Relaxed surfaces of TeNi3O6 (Ia-3)

Miller indices refer to the conventional cell with roughly a = 9.4 Å. A slab's termination, or an adsorbate's site, needn't be the most stable one. Unless it was free, the lattice is the bulk crystal's, which may come from another functional.

A (211) slab (36 Ni, 72 O and 12 Te atoms, net moment 1.7 μB), relaxed in r2SCAN+U with the first 46 atoms held:
120
Lattice="8.2402 0 0 0 13.4562 0 0 0 26.068" pbc="T T F"
O 6.387 5.302 11.014
O 6.444 8.189 11.034
O 1.797 11.874 10.964
O 2.376 4.825 11.109
Ni 4.335 5.31 11.124
O 2.376 1.938 11.169
Ni 3.905 11.51 11.429
Ni 4.335 1.682 11.581
O 6.387 1.781 11.629
Ni 4.335 8.41 11.581
O 0.533 6.694 11.858
O 0.37 3.399 11.973
Ni 7.082 9.828 12.096
O 4.961 13.101 12.083
Te 6.867 0 12.248
Te 6.867 6.728 12.248
O 0.894 9.737 12.158
O 4.6 3.719 12.338
O 0.533 0.355 12.413
Ni 6.652 3.628 12.4
O 5.123 10.058 12.523
O 4.961 6.763 12.638
Ni 1.158 5.046 12.914
O 7.347 11.675 12.866
Ni 1.158 11.774 12.914
Ni 1.589 1.946 13.067
O 3.117 11.519 13.327
Ni 1.158 8.146 13.371
O 3.117 8.631 13.386
O 3.697 1.583 13.532
O 7.29 5.267 13.461
O 7.347 8.155 13.481
O 2.214 3.684 13.965
Ni 4.335 13.193 14.038
O 6.444 0.32 14.12
Te 4.12 3.364 14.19
Te 4.12 10.092 14.19
O 1.797 6.408 14.26
Ni 3.905 6.992 14.342
O 6.026 3.044 14.415
O 4.543 5.145 14.849
O 0.95 1.461 14.919
O 0.894 12.03 14.899
O 5.123 11.553 14.994
Ni 7.082 12.038 15.009
O 5.123 8.666 15.053
O 3.737 12.181 6.903
O 3.73 1.518 7.167
Ni 2.003 11.914 7.45
Ni 1.327 4.829 7.829
O 3.686 8.536 7.779
Ni 1.884 1.655 7.944
Ni 1.815 8.403 7.933
O 6.155 13.368 7.914
O 1.965 6.492 8.028
Te 4.354 6.67 8.224
Te 4.308 13.451 8.216
O 6.001 10.058 8.294
Ni 4.439 3.02 8.407
O 6.371 3.079 8.398
O 1.6 10.393 8.392
O 2.362 3.388 8.584
O 6.232 6.941 8.559
Ni 4.157 10.183 8.633
O 2.216 13.392 8.678
O 4.573 4.814 9.149
Ni 6.588 4.834 9.111
Ni 6.548 11.735 9.138
Ni 6.946 8.701 9.199
Ni 6.693 1.474 9.443
O 0.455 1.886 9.442
O 0.328 4.738 9.443
O 4.528 11.985 9.507
O 4.607 1.359 9.589
O 0.903 8.325 9.649
Ni 1.666 6.536 10.145
O 3.722 7.022 10.104
O 7.703 10.451 10.152
Te 1.33 10.104 10.337
Ni 1.115 0.211 10.441
Te 1.363 3.361 10.361
O 7.294 13.15 10.369
O 3.245 9.782 10.484
Ni 6.608 4.822 15.323
Ni 7.102 1.676 15.436
O 0.896 8.55 15.424
Ni 7.081 8.394 15.541
O 3.274 13.4 15.688
O 3.116 10.137 15.839
O 3.614 2.982 16.025
Ni 1.563 3.07 16.036
O 7.648 6.395 16.004
Te 1.375 6.762 16.183
Ni 1.197 10.416 16.174
Te 1.375 13.451 16.207
O 3.33 7.085 16.349
O 7.849 3.348 16.375
O 7.41 10.455 16.37
O 7.695 0.062 16.543
O 1.881 4.967 16.655
Ni 3.795 5.002 16.704
Ni 4.34 8.705 16.908
Ni 3.842 11.791 16.879
Ni 3.937 1.344 16.988
O 5.789 1.851 17.096
O 5.656 4.673 17.243
O 1.783 11.976 17.337
O 1.952 1.404 17.359
O 6.318 8.317 17.484
O 0.968 7.339 17.891
O 4.791 10.337 17.892
O 4.604 13.272 17.876
Ni 6.392 0.247 18.026
Te 6.907 3.448 18.03
Ni 7.357 6.673 18.03
Te 6.673 10.243 18.163
O 6.842 12.042 18.739
O 7.7 4.884 18.864
O 7.313 2.014 19.094
O 7.643 9.584 19.509
